Relaxed structures from a DFT study of PhEt adsorbed on hydroxylated α-Al2O3(0001), with 15.3 bridging OH per nm²

They can include metastable forms and reference structures, such as a clean host or a free molecule. Learned potentials proposed many of the starting structures, and made any amorphous part.

The free adsorbate (C8H10), relaxed in r2SCAN+rVV10:
18
C8H10
C -2.049 -0.94 -1.156
C -1.745 -0.179 0.138
C -0.279 0.116 0.284
C 0.272 1.28 -0.252
C 1.635 1.533 -0.161
C 2.473 0.622 0.469
C 1.937 -0.542 1.008
C 0.574 -0.79 0.914
H -3.116 -1.149 -1.248
H -1.737 -0.36 -2.027
H -1.511 -1.889 -1.18
H -2.31 0.756 0.15
H -2.086 -0.768 0.994
H -0.378 1.998 -0.742
H 2.043 2.446 -0.579
H 3.535 0.819 0.545
H 2.582 -1.256 1.506
H 0.16 -1.699 1.34

A slab (Al49C8H31O84), relaxed in r2SCAN+rVV10 with the first 35 atoms held:
172
Lattice="12.5758 0 0 -6.2879 10.891 0 0 0 31" pbc="T T F"
Al 0.001 0 5
Al 8.085 1.556 5
Al 3.594 3.112 5
Al -0.897 4.668 5
Al 7.187 6.224 5
Al 2.696 7.78 5
Al -1.796 9.335 5
O 11.002 0.59 5.137
O 1.299 1.069 5.137
O 3.871 1.453 5.137
O 6.511 2.146 5.137
O 9.383 2.625 5.137
O -0.621 3.009 5.137
O 2.019 3.702 5.137
O 4.892 4.181 5.137
O 7.464 4.565 5.137
O -2.472 5.258 5.137
O 0.401 5.737 5.137
O 2.972 6.121 5.137
O 5.612 6.814 5.137
O -4.091 7.293 5.137
O -1.519 7.677 5.137
O 1.121 8.369 5.137
O 3.994 8.848 5.137
O 6.565 9.233 5.137
O -3.37 9.925 5.137
O -0.498 10.404 5.137
O 2.074 10.789 5.137
Al 5.391 1.038 6.002
Al 0.899 2.594 6.002
Al 8.984 4.149 6.002
Al 4.492 5.705 6.002
Al 0.001 7.261 6.002
Al -4.49 8.817 6.002
Al 3.594 10.373 6.002
Al 2.696 0.519 6.281
Al 10.78 2.075 6.281
Al 6.289 3.631 6.281
Al 1.797 5.187 6.281
Al -2.694 6.743 6.281
Al 5.391 8.299 6.281
Al 0.899 9.854 6.281
O 4.275 0.065 7.281
O 6.789 0.559 7.279
O 9.597 0.933 7.28
O -0.217 1.621 7.279
O 2.297 2.115 7.276
O 5.107 2.489 7.278
O 7.868 3.177 7.282
O 10.381 3.671 7.278
O 0.614 4.045 7.278
O 3.378 4.734 7.279
O 5.891 5.227 7.278
O 8.7 5.601 7.28
O -1.115 6.289 7.282
O 1.399 6.782 7.279
O 4.208 7.157 7.279
O 6.97 7.845 7.282
O -3.092 8.338 7.279
O -0.283 8.712 7.279
O 2.479 9.401 7.281
O 4.992 9.894 7.279
O -4.775 10.267 7.278
Al 0.003 0 8.15
Al 3.594 3.11 8.149
Al 8.085 1.555 8.151
Al -0.897 4.666 8.152
Al 7.188 6.222 8.152
Al 2.696 7.778 8.152
Al -1.795 9.334 8.152
Al 5.386 1.039 8.612
Al 0.896 2.595 8.611
Al 8.98 4.151 8.612
Al 4.489 5.705 8.611
Al -0.003 7.262 8.612
Al -4.493 8.818 8.612
Al 3.59 10.373 8.611
O 8.361 0.121 9.466
O 11.183 0.476 9.47
O 1.109 0.963 9.461
O 3.867 1.677 9.461
O 6.694 2.033 9.47
O 9.196 2.522 9.467
O -0.625 3.232 9.46
O 2.206 3.595 9.456
O 4.707 4.077 9.466
O 7.461 4.788 9.466
O -2.289 5.145 9.472
O 0.212 5.631 9.467
O 2.971 6.345 9.463
O 5.796 6.701 9.47
O 8.299 7.188 9.467
O -1.521 7.901 9.465
O 1.305 8.258 9.47
O 3.807 8.744 9.467
O 6.564 9.455 9.465
O -3.188 9.813 9.47
O -0.684 10.3 9.466
Al 2.694 0.519 10.392
Al 10.781 2.074 10.383
Al 6.287 3.629 10.389
Al 1.798 5.185 10.383
Al -2.692 6.742 10.387
Al 5.39 8.296 10.384
Al 0.899 9.853 10.387
Al 12.555 0.017 10.719
Al 8.062 1.576 10.721
Al 3.568 3.13 10.718
Al -0.918 4.689 10.727
Al 7.165 6.243 10.723
Al 2.673 7.799 10.724
Al -1.82 9.359 10.724
O 0.628 4.208 11.55
O 6.942 0.442 11.616
O 9.603 1.105 11.577
O -0.42 1.544 11.621
O 2.428 2.007 11.581
H 0.343 2.149 11.632
O 5.109 2.654 11.566
O 7.662 3.097 11.631
O -2.037 3.553 11.619
H 8.413 3.715 11.649
O 3.17 4.653 11.626
O 6.042 5.11 11.616
H 3.923 5.268 11.648
O 8.706 5.766 11.57
O -1.321 6.21 11.631
O 1.546 6.667 11.606
O 4.216 7.322 11.57
O 6.766 7.766 11.629
O -2.942 8.222 11.614
H 7.521 8.38 11.646
O -0.278 8.881 11.57
O 2.274 9.321 11.632
O 5.143 9.776 11.613
O -4.773 10.442 11.58
O -2.223 10.877 11.627
H 4.806 0.613 11.658
H -0.563 6.819 11.652
H 3.028 9.934 11.655
H 7.357 0.148 12.43
H -1.613 3.257 12.429
H 6.449 4.815 12.433
H 1.927 6.366 12.433
H -2.531 7.929 12.432
H 5.557 9.47 12.424
H 9.739 1.417 12.471
H 2.742 1.778 12.461
H 5.25 2.909 12.477
H 0.854 4.333 12.471
H 8.874 6.031 12.473
H 4.382 7.591 12.473
H -0.113 9.152 12.472
H -4.603 10.765 12.467
H 11.865 0.437 13.805
H 7.021 9.27 14.031
C 12.401 0.238 14.741
C 2.335 0.7 14.737
H 4.42 1.21 14.691
C 3.407 1.595 14.735
H -3.746 10.527 14.704
C 1.019 1.157 14.77
C 0.807 2.541 14.804
H -0.213 2.915 14.832
C 3.178 2.962 14.77
C 1.867 3.432 14.806
H 4.004 3.662 14.759
H 1.678 4.5 14.839
H 5.48 9.069 14.86
C 6.411 9.641 14.86
H 11.721 0.537 15.546
H 6.939 9.408 15.788

A slab (Al49C8H31O84), relaxed in r2SCAN+rVV10 with the first 35 atoms held:
172
Lattice="12.5758 0 0 -6.2879 10.891 0 0 0 31" pbc="T T F"
Al 0.001 0 5
Al 8.085 1.556 5
Al 3.594 3.112 5
Al -0.897 4.668 5
Al 7.187 6.224 5
Al 2.696 7.78 5
Al -1.796 9.335 5
O 11.002 0.59 5.137
O 1.299 1.069 5.137
O 3.871 1.453 5.137
O 6.511 2.146 5.137
O 9.383 2.625 5.137
O -0.621 3.009 5.137
O 2.019 3.702 5.137
O 4.892 4.181 5.137
O 7.464 4.565 5.137
O -2.472 5.258 5.137
O 0.401 5.737 5.137
O 2.972 6.121 5.137
O 5.612 6.814 5.137
O -4.091 7.293 5.137
O -1.519 7.677 5.137
O 1.121 8.369 5.137
O 3.994 8.848 5.137
O 6.565 9.233 5.137
O -3.37 9.925 5.137
O -0.498 10.404 5.137
O 2.074 10.789 5.137
Al 5.391 1.038 6.002
Al 0.899 2.594 6.002
Al 8.984 4.149 6.002
Al 4.492 5.705 6.002
Al 0.001 7.261 6.002
Al -4.49 8.817 6.002
Al 3.594 10.373 6.002
Al 2.696 0.519 6.281
Al 10.78 2.075 6.281
Al 6.289 3.631 6.281
Al 1.797 5.187 6.281
Al -2.694 6.743 6.281
Al 5.39 8.299 6.281
Al 0.898 9.854 6.28
O 4.274 0.065 7.28
O 6.789 0.559 7.276
O 9.598 0.933 7.279
O -0.217 1.621 7.282
O 2.296 2.115 7.279
O 5.105 2.489 7.278
O 7.87 3.178 7.279
O 10.383 3.671 7.279
O 0.615 4.045 7.28
O 3.377 4.733 7.281
O 5.89 5.227 7.278
O 8.7 5.601 7.279
O -1.115 6.288 7.282
O 1.399 6.782 7.278
O 4.208 7.156 7.279
O 6.97 7.845 7.281
O -3.092 8.338 7.279
O -0.284 8.711 7.279
O 2.478 9.4 7.28
O 4.992 9.895 7.279
O -4.775 10.268 7.28
Al 8.085 1.555 8.148
Al 3.594 3.11 8.152
Al -0.897 4.666 8.152
Al 7.188 6.222 8.151
Al 2.696 7.778 8.15
Al -1.795 9.335 8.151
Al -6.287 10.889 8.152
Al 5.387 1.038 8.611
Al 0.895 2.594 8.613
Al 8.981 4.15 8.611
Al 4.489 5.705 8.611
Al -0.003 7.262 8.612
Al -4.494 8.817 8.611
Al 3.589 10.374 8.612
O 8.359 0.121 9.461
O 11.183 0.476 9.475
O 1.111 0.965 9.468
O 3.866 1.676 9.461
O 6.697 2.038 9.455
O 9.198 2.522 9.466
O -0.623 3.232 9.467
O 2.202 3.589 9.471
O 4.704 4.075 9.467
O 7.462 4.79 9.462
O -2.288 5.145 9.471
O 0.214 5.632 9.468
O 2.97 6.344 9.463
O 5.797 6.701 9.468
O 8.299 7.188 9.468
O -1.521 7.899 9.466
O 1.303 8.256 9.47
O 3.808 8.744 9.464
O 6.563 9.456 9.465
O -3.188 9.812 9.469
O -0.687 10.298 9.462
Al 2.697 0.517 10.384
Al 10.778 2.073 10.39
Al 6.289 3.629 10.382
Al 1.799 5.186 10.385
Al -2.694 6.741 10.387
Al 5.39 8.296 10.384
Al 0.896 9.854 10.392
Al 12.553 0.02 10.725
Al 8.059 1.574 10.715
Al 3.573 3.132 10.727
Al -0.919 4.688 10.724
Al 7.164 6.242 10.723
Al 2.673 7.801 10.72
Al -1.818 9.354 10.723
O 6.922 0.45 11.582
H 4.83 0.591 11.642
O 9.597 1.104 11.575
O -0.422 1.542 11.633
O 2.451 1.997 11.616
O 5.119 2.652 11.552
O 7.661 3.098 11.623
O -2.04 3.554 11.619
H 8.412 3.715 11.645
O 0.623 4.213 11.571
O 3.172 4.655 11.63
O 6.036 5.112 11.605
H 3.931 5.263 11.649
O 8.706 5.765 11.569
O -1.32 6.21 11.632
O 1.556 6.666 11.619
O 4.216 7.325 11.565
O 6.766 7.764 11.631
O -2.942 8.22 11.615
H 7.522 8.376 11.649
O -0.281 8.885 11.579
O 2.271 9.323 11.618
O 5.149 9.774 11.622
H 3.011 9.952 11.64
O -4.768 10.435 11.57
O -2.22 10.877 11.627
H 0.333 2.155 11.651
H -0.569 6.827 11.657
H 2.863 1.701 12.431
H -1.622 3.258 12.432
H 6.418 4.814 12.434
H 1.978 6.355 12.424
H -2.528 7.927 12.43
H 5.579 9.464 12.423
H 7.236 0.217 12.46
H 9.705 1.422 12.472
H 5.342 2.799 12.471
H 0.787 4.482 12.474
H 8.872 6.031 12.473
H 4.379 7.585 12.471
H -0.12 9.203 12.47
H -4.605 10.708 12.472
H 3.737 10.407 13.789
H 2.695 8.157 13.916
H 4.263 8.192 14.742
H 0.714 8.929 14.693
C 0.681 10.011 14.724
H -1.466 10.074 14.698
C 3.234 10.088 14.71
C -0.553 10.657 14.735
C 1.874 10.74 14.746
C 5.669 1.153 14.776
C 8.074 1.243 14.786
H 4.706 1.651 14.786
H 8.989 1.83 14.808
C 6.847 1.891 14.801
H 6.814 2.974 14.827
C 3.238 8.569 14.769
H 3.83 10.495 15.534
H 2.777 8.196 15.687

A slab (Al49C8H31O84), relaxed in r2SCAN+rVV10 with the first 35 atoms held:
172
Lattice="12.5758 0 0 -6.2879 10.891 0 0 0 31" pbc="T T F"
Al 0.001 0 5
Al 8.085 1.556 5
Al 3.594 3.112 5
Al -0.897 4.668 5
Al 7.187 6.224 5
Al 2.696 7.78 5
Al -1.796 9.335 5
O 11.002 0.59 5.137
O 1.299 1.069 5.137
O 3.871 1.453 5.137
O 6.511 2.146 5.137
O 9.383 2.625 5.137
O -0.621 3.009 5.137
O 2.019 3.702 5.137
O 4.892 4.181 5.137
O 7.464 4.565 5.137
O -2.472 5.258 5.137
O 0.401 5.737 5.137
O 2.972 6.121 5.137
O 5.612 6.814 5.137
O -4.091 7.293 5.137
O -1.519 7.677 5.137
O 1.121 8.369 5.137
O 3.994 8.848 5.137
O 6.565 9.233 5.137
O -3.37 9.925 5.137
O -0.498 10.404 5.137
O 2.074 10.789 5.137
Al 5.391 1.038 6.002
Al 0.899 2.594 6.002
Al 8.984 4.149 6.002
Al 4.492 5.705 6.002
Al 0.001 7.261 6.002
Al -4.49 8.817 6.002
Al 3.594 10.373 6.002
Al 2.696 0.519 6.28
Al 10.78 2.075 6.28
Al 6.289 3.631 6.281
Al 1.797 5.187 6.28
Al -2.694 6.742 6.281
Al 5.39 8.298 6.281
Al 0.899 9.854 6.28
O 4.275 0.064 7.281
O 6.789 0.559 7.278
O 9.597 0.933 7.279
O -0.217 1.621 7.279
O 2.297 2.115 7.275
O 5.107 2.489 7.278
O 7.868 3.177 7.282
O 10.381 3.671 7.278
O 0.614 4.045 7.278
O 3.378 4.734 7.279
O 5.891 5.227 7.279
O 8.7 5.601 7.28
O -1.115 6.288 7.281
O 1.399 6.782 7.278
O 4.209 7.157 7.28
O 6.97 7.845 7.282
O -3.092 8.339 7.279
O -0.283 8.712 7.279
O 2.479 9.4 7.28
O 4.993 9.894 7.278
O -4.774 10.267 7.279
Al 0.002 0 8.149
Al 3.594 3.11 8.149
Al 8.085 1.554 8.152
Al -0.897 4.665 8.152
Al 7.188 6.222 8.152
Al 2.697 7.777 8.151
Al -1.795 9.334 8.151
Al 5.385 1.039 8.612
Al 0.897 2.595 8.611
Al 8.98 4.15 8.612
Al 4.49 5.705 8.611
Al -0.002 7.261 8.611
Al -4.494 8.818 8.612
Al 3.591 10.373 8.611
O 8.36 0.12 9.464
O 11.184 0.477 9.466
O 1.11 0.964 9.462
O 3.866 1.676 9.46
O 6.694 2.032 9.471
O 9.196 2.521 9.467
O -0.625 3.232 9.46
O 2.206 3.594 9.457
O 4.707 4.077 9.466
O 7.463 4.788 9.466
O -2.289 5.145 9.471
O 0.213 5.631 9.467
O 2.972 6.345 9.463
O 5.797 6.701 9.471
O 8.299 7.189 9.468
O -1.521 7.9 9.462
O 1.306 8.256 9.466
O 3.808 8.744 9.467
O 6.565 9.455 9.467
O -3.191 9.811 9.476
O -0.683 10.299 9.464
Al 2.693 0.519 10.395
Al 10.781 2.073 10.383
Al 6.288 3.629 10.389
Al 1.799 5.184 10.383
Al -2.692 6.741 10.383
Al 5.391 8.296 10.388
Al 0.9 9.851 10.384
Al 12.552 0.018 10.717
Al 8.061 1.575 10.724
Al 3.569 3.13 10.717
Al -0.918 4.687 10.727
Al 7.165 6.244 10.725
Al 2.673 7.798 10.723
Al -1.816 9.358 10.722
O 6.943 0.439 11.619
H 4.81 0.621 11.64
O 9.605 1.099 11.568
O -0.424 1.541 11.625
O 2.435 2.006 11.588
H 0.335 2.15 11.64
O 5.111 2.652 11.563
O 7.663 3.097 11.632
O -2.041 3.553 11.615
O 0.628 4.205 11.552
O 3.17 4.653 11.625
O 6.043 5.109 11.616
H 3.922 5.268 11.649
O 8.708 5.769 11.571
O -1.318 6.211 11.629
O 1.546 6.666 11.606
H -0.557 6.817 11.643
O 4.214 7.321 11.569
O 6.764 7.766 11.633
O -2.929 8.22 11.623
O -0.272 8.874 11.559
O 2.274 9.319 11.63
O 5.141 9.777 11.613
O -4.779 10.451 11.593
O -2.217 10.881 11.618
H 8.416 3.711 11.652
H 7.514 8.384 11.665
H 3.029 9.931 11.65
H 7.363 0.134 12.427
H -1.632 3.257 12.432
H 6.449 4.812 12.433
H 1.93 6.369 12.434
H -2.488 7.9 12.415
H 5.556 9.489 12.429
H 9.77 1.365 12.472
H 2.771 1.776 12.46
H 5.249 2.901 12.477
H 0.853 4.347 12.47
H 8.869 6.042 12.473
H 4.379 7.59 12.473
H -0.098 9.108 12.469
H -4.678 10.843 12.464
H -3.315 9.639 13.745
H -0.957 10.403 13.937
C 2.857 0.616 14.736
H 4.8 1.537 14.71
C 3.73 1.707 14.738
H -1.196 8.824 14.7
C -2.954 10.077 14.683
H 0.786 0.045 14.761
C 1.483 0.878 14.761
C 0.997 2.179 14.788
H -0.073 2.35 14.796
C 3.247 3.011 14.768
C 1.879 3.252 14.797
H 3.94 3.845 14.758
H 1.506 4.27 14.829
C -1.449 9.885 14.764
H -3.445 9.523 15.491
H -1.038 10.267 15.701

A slab (Al49C8H31O84), relaxed in r2SCAN+rVV10 with the first 35 atoms held:
172
Lattice="12.5758 0 0 -6.2879 10.891 0 0 0 31" pbc="T T F"
Al 0.001 0 5
Al 8.085 1.556 5
Al 3.594 3.112 5
Al -0.897 4.668 5
Al 7.187 6.224 5
Al 2.696 7.78 5
Al -1.796 9.335 5
O 11.002 0.59 5.137
O 1.299 1.069 5.137
O 3.871 1.453 5.137
O 6.511 2.146 5.137
O 9.383 2.625 5.137
O -0.621 3.009 5.137
O 2.019 3.702 5.137
O 4.892 4.181 5.137
O 7.464 4.565 5.137
O -2.472 5.258 5.137
O 0.401 5.737 5.137
O 2.972 6.121 5.137
O 5.612 6.814 5.137
O -4.091 7.293 5.137
O -1.519 7.677 5.137
O 1.121 8.369 5.137
O 3.994 8.848 5.137
O 6.565 9.233 5.137
O -3.37 9.925 5.137
O -0.498 10.404 5.137
O 2.074 10.789 5.137
Al 5.391 1.038 6.002
Al 0.899 2.594 6.002
Al 8.984 4.149 6.002
Al 4.492 5.705 6.002
Al 0.001 7.261 6.002
Al -4.49 8.817 6.002
Al 3.594 10.373 6.002
Al 2.696 0.519 6.281
Al 10.78 2.075 6.28
Al 6.289 3.631 6.281
Al 1.797 5.187 6.281
Al -2.694 6.742 6.281
Al 5.39 8.298 6.281
Al 0.899 9.854 6.281
O 4.275 0.065 7.282
O 6.789 0.559 7.279
O 9.598 0.932 7.278
O -0.216 1.621 7.281
O 2.298 2.115 7.278
O 5.106 2.488 7.279
O 7.868 3.176 7.281
O 10.382 3.671 7.278
O 0.614 4.045 7.279
O 3.376 4.733 7.279
O 5.89 5.226 7.276
O 8.7 5.6 7.279
O -1.115 6.289 7.282
O 1.398 6.783 7.279
O 4.207 7.156 7.278
O 6.972 7.845 7.279
O -3.092 8.338 7.279
O -0.283 8.712 7.28
O 2.478 9.4 7.281
O 4.992 9.894 7.279
O -4.774 10.268 7.28
Al 3.595 3.111 8.149
Al 7.186 6.222 8.15
Al 8.086 1.554 8.15
Al -0.898 4.666 8.151
Al 2.696 7.777 8.152
Al -1.795 9.333 8.152
Al -6.286 10.889 8.151
Al 5.387 1.038 8.612
Al 0.895 2.593 8.611
Al 8.978 4.15 8.611
Al 4.49 5.706 8.611
Al -0.003 7.261 8.612
Al -4.493 8.817 8.612
Al 3.591 10.372 8.611
O 8.361 0.12 9.462
O 11.186 0.477 9.467
O 1.112 0.964 9.467
O 3.869 1.674 9.466
O 6.691 2.03 9.474
O 9.198 2.52 9.463
O -0.623 3.232 9.464
O 2.201 3.587 9.466
O 4.702 4.074 9.46
O 7.459 4.788 9.461
O -2.29 5.144 9.471
O 0.213 5.632 9.467
O 2.968 6.343 9.46
O 5.799 6.705 9.458
O 8.299 7.188 9.468
O -1.521 7.9 9.466
O 1.304 8.256 9.471
O 3.806 8.742 9.467
O 6.564 9.456 9.464
O -3.186 9.812 9.471
O -0.684 10.3 9.468
Al 2.695 0.516 10.387
Al 10.781 2.073 10.385
Al 6.284 3.629 10.395
Al 1.798 5.184 10.383
Al -2.695 6.741 10.389
Al 5.391 8.296 10.383
Al 0.901 9.852 10.382
Al 12.554 0.018 10.723
Al 8.065 1.579 10.72
Al 3.57 3.128 10.717
Al -0.921 4.688 10.723
Al 7.161 6.24 10.719
Al 2.675 7.798 10.727
Al -1.817 9.355 10.724
O 6.953 0.438 11.623
O 9.607 1.1 11.565
O -0.42 1.54 11.629
O 2.446 1.997 11.612
H 0.335 2.152 11.649
O 5.104 2.663 11.585
O 7.663 3.102 11.616
O -2.038 3.552 11.618
H 8.402 3.734 11.635
O 0.621 4.211 11.569
O 3.168 4.651 11.621
O 6.022 5.116 11.586
H 3.929 5.257 11.637
O 8.702 5.764 11.567
O -1.321 6.209 11.631
O 1.554 6.663 11.616
O 4.22 7.318 11.552
O 6.762 7.762 11.629
O -2.941 8.221 11.615
O -0.275 8.88 11.57
O 2.276 9.322 11.629
O 5.137 9.778 11.605
H 3.038 9.926 11.644
O -4.769 10.432 11.569
O -2.219 10.876 11.634
H 4.818 0.604 11.664
H -0.568 6.824 11.652
H 7.515 8.377 11.65
H 7.4 0.11 12.408
H 2.86 1.71 12.43
H -1.615 3.251 12.427
H 1.969 6.367 12.43
H -2.535 7.928 12.435
H 5.517 9.484 12.436
H 9.77 1.361 12.47
H 5.215 3.023 12.468
H 0.785 4.487 12.47
H 6.338 4.89 12.466
H 8.848 6.024 12.476
H 4.443 7.46 12.471
H -0.112 9.151 12.473
H -4.604 10.7 12.473
H 6.729 1.78 13.741
H 8.957 2.862 13.902
H 8.957 1.276 14.692
C 7.036 2.257 14.679
C 8.554 2.291 14.741
C 6.347 3.596 14.747
H 8.122 4.809 14.744
H 4.393 2.706 14.754
C 4.948 3.64 14.765
H 3.18 4.847 14.797
C 4.264 4.846 14.798
C 7.038 4.809 14.764
C 4.967 6.046 14.82
C 6.355 6.023 14.801
H 6.911 6.953 14.796
H 4.436 6.991 14.86
H 6.644 1.629 15.487
H 8.915 2.74 15.67

The free adsorbate (C8H10), relaxed in r2SCAN+rVV10:
18
C8H10
C -1.203 -2.324 0.041
C -1.51 -0.836 -0.004
C -0.316 0.087 -0.005
C 0.998 -0.375 -0.013
C 2.069 0.515 -0.021
C 1.843 1.883 -0.021
C 0.536 2.359 -0.011
C -0.527 1.469 -0.003
H -2.128 -2.902 0.048
H -0.623 -2.64 -0.828
H -0.638 -2.59 0.936
H -2.112 -0.618 -0.893
H -2.146 -0.57 0.847
H 1.197 -1.439 -0.013
H 3.082 0.132 -0.028
H 2.676 2.576 -0.027
H 0.345 3.426 -0.01
H -1.545 1.847 0.004
